Relaxed structures: Fm-3m Cu(100) on Pnma Ca2Ge(001)

6 cells of Cu(100) on 1 of Ca2Ge(001), with [011] along [010]; the film is strained by +0.6% and −4.5% in the plane and +2.5% along its normal. The learned potential PET-MAD placed the film on the substrate, for up to three pairs of terminations. DFT then relaxed up to 6 Å on each side of the interface, with the rest of the substrate held and the rest of the film rigid, and the same atoms of each slab alone.

The interface (20 Ca, 42 Cu and 10 Ge atoms), relaxed in r2SCAN+rVV10:
72
Lattice="4.8228 0 0 0 7.6155 0 0 0 48" pbc="T T F"
Ca 3.617 3.532 7.269
Ge 1.203 1.95 7.928
Ca 1.197 6.615 7.928
Ca 3.615 1.082 9.43
Ge 3.609 5.694 9.553
Ca 1.204 3.701 10.319
Ca 1.208 7.516 11.598
Ge 3.617 1.931 12.278
Ca 3.617 4.983 12.519
Ca 1.206 2.633 13.892
Ge 1.206 5.685 14.133
Ca 3.617 0.141 14.81
Ca 3.617 3.948 16.1
Ge 1.206 1.877 16.777
Ca 1.206 6.441 17.018
Ca 3.617 1.175 18.391
Ge 3.617 5.738 18.632
Ca 1.206 3.667 19.309
Ca 1.206 7.475 20.599
Ge 3.617 1.931 21.276
Ca 3.617 4.983 21.517
Ca 1.206 2.633 22.89
Ge 1.206 5.685 23.131
Ca 3.616 0.146 23.804
Ca 3.616 3.934 25.003
Ge 1.204 1.722 25.605
Ca 1.203 6.487 26.247
Ca 3.615 1.034 27.522
Ca 1.204 3.537 27.828
Ge 3.613 5.571 27.923
Cu 2.402 7.031 29.803
Cu 4.819 7.011 29.802
Cu 4.822 1.94 30.023
Cu 2.403 1.954 30.024
Cu 2.424 4.545 30.014
Cu 4.782 4.525 30.013
Cu 1.2 0.629 31.715
Cu 3.611 0.647 31.741
Cu 3.608 3.232 31.791
Cu 1.197 3.262 31.765
Cu 1.194 5.794 31.761
Cu 3.607 5.812 31.794
Cu 2.396 1.951 33.562
Cu 4.821 1.951 33.563
Cu 2.404 4.507 33.592
Cu 4.811 4.507 33.593
Cu 2.399 7.045 33.596
Cu 4.817 7.046 33.596
Cu 1.197 0.694 35.406
Cu 3.608 0.694 35.406
Cu 1.197 3.233 35.406
Cu 3.608 3.233 35.406
Cu 1.197 5.771 35.406
Cu 3.608 5.771 35.406
Cu 2.403 1.963 37.206
Cu 4.814 1.963 37.206
Cu 2.403 4.502 37.206
Cu 4.814 4.502 37.206
Cu 2.403 7.04 37.206
Cu 4.814 7.04 37.206
Cu 1.196 0.692 39.022
Cu 3.608 0.692 39.022
Cu 1.196 3.23 39.022
Cu 3.608 3.23 39.022
Cu 1.196 5.769 39.022
Cu 3.608 5.769 39.022
Cu 2.404 1.961 40.787
Cu 4.815 1.961 40.787
Cu 2.404 4.5 40.787
Cu 4.815 4.5 40.787
Cu 2.404 7.038 40.787
Cu 4.815 7.038 40.787

The slab of Pnma Ca2Ge(001) alone (20 Ca and 10 Ge atoms), relaxed in r2SCAN+rVV10:
30
Lattice="4.8228 0 0 0 7.6155 0 0 0 34.56" pbc="T T F"
Ca 3.617 3.532 6.847
Ge 1.203 1.95 7.506
Ca 1.197 6.615 7.505
Ca 3.615 1.082 9.008
Ge 3.609 5.694 9.13
Ca 1.204 3.701 9.897
Ca 1.208 7.516 11.176
Ge 3.617 1.931 11.855
Ca 3.617 4.983 12.096
Ca 1.206 2.633 13.47
Ge 1.206 5.685 13.71
Ca 3.617 0.141 14.388
Ca 3.617 3.948 15.678
Ge 1.206 1.877 16.355
Ca 1.206 6.441 16.596
Ca 3.617 1.175 17.969
Ge 3.617 5.738 18.21
Ca 1.206 3.667 18.887
Ca 1.206 7.475 20.177
Ge 3.617 1.931 20.854
Ca 3.617 4.983 21.095
Ca 1.206 2.633 22.468
Ge 1.206 5.685 22.709
Ca 3.618 0.105 23.369
Ca 3.616 3.914 24.68
Ge 1.203 1.935 25.443
Ca 1.204 6.54 25.555
Ca 3.615 1.027 27.072
Ge 3.615 5.666 27.06
Ca 1.203 4.094 27.715

The strained slab of Fm-3m Cu(100) alone (42 Cu atoms), relaxed in r2SCAN+rVV10:
42
Lattice="4.8228 0 0 0 7.6155 0 0 0 24" pbc="T T F"
Cu 2.399 1.975 6.621
Cu 4.81 1.975 6.621
Cu 2.399 4.514 6.621
Cu 4.81 4.514 6.621
Cu 2.399 7.052 6.621
Cu 4.81 7.052 6.621
Cu 1.192 0.706 8.385
Cu 3.603 0.706 8.385
Cu 1.192 3.245 8.385
Cu 3.603 3.245 8.385
Cu 1.192 5.783 8.385
Cu 3.603 5.783 8.385
Cu 2.397 1.977 10.199
Cu 4.809 1.977 10.199
Cu 2.397 4.515 10.199
Cu 4.809 4.515 10.199
Cu 2.397 7.054 10.199
Cu 4.809 7.054 10.199
Cu 1.192 0.708 11.998
Cu 3.604 0.708 11.998
Cu 1.192 3.246 11.998
Cu 3.604 3.246 11.998
Cu 1.192 5.785 11.998
Cu 3.604 5.785 11.998
Cu 2.398 1.977 13.798
Cu 4.81 1.977 13.798
Cu 2.398 4.515 13.798
Cu 4.81 4.515 13.798
Cu 2.398 7.054 13.798
Cu 4.81 7.054 13.798
Cu 1.192 0.705 15.614
Cu 3.603 0.705 15.614
Cu 1.192 3.244 15.614
Cu 3.603 3.244 15.614
Cu 1.192 5.782 15.614
Cu 3.603 5.782 15.614
Cu 2.399 1.975 17.379
Cu 4.81 1.975 17.379
Cu 2.399 4.513 17.379
Cu 4.81 4.513 17.379
Cu 2.399 7.052 17.379
Cu 4.81 7.052 17.379
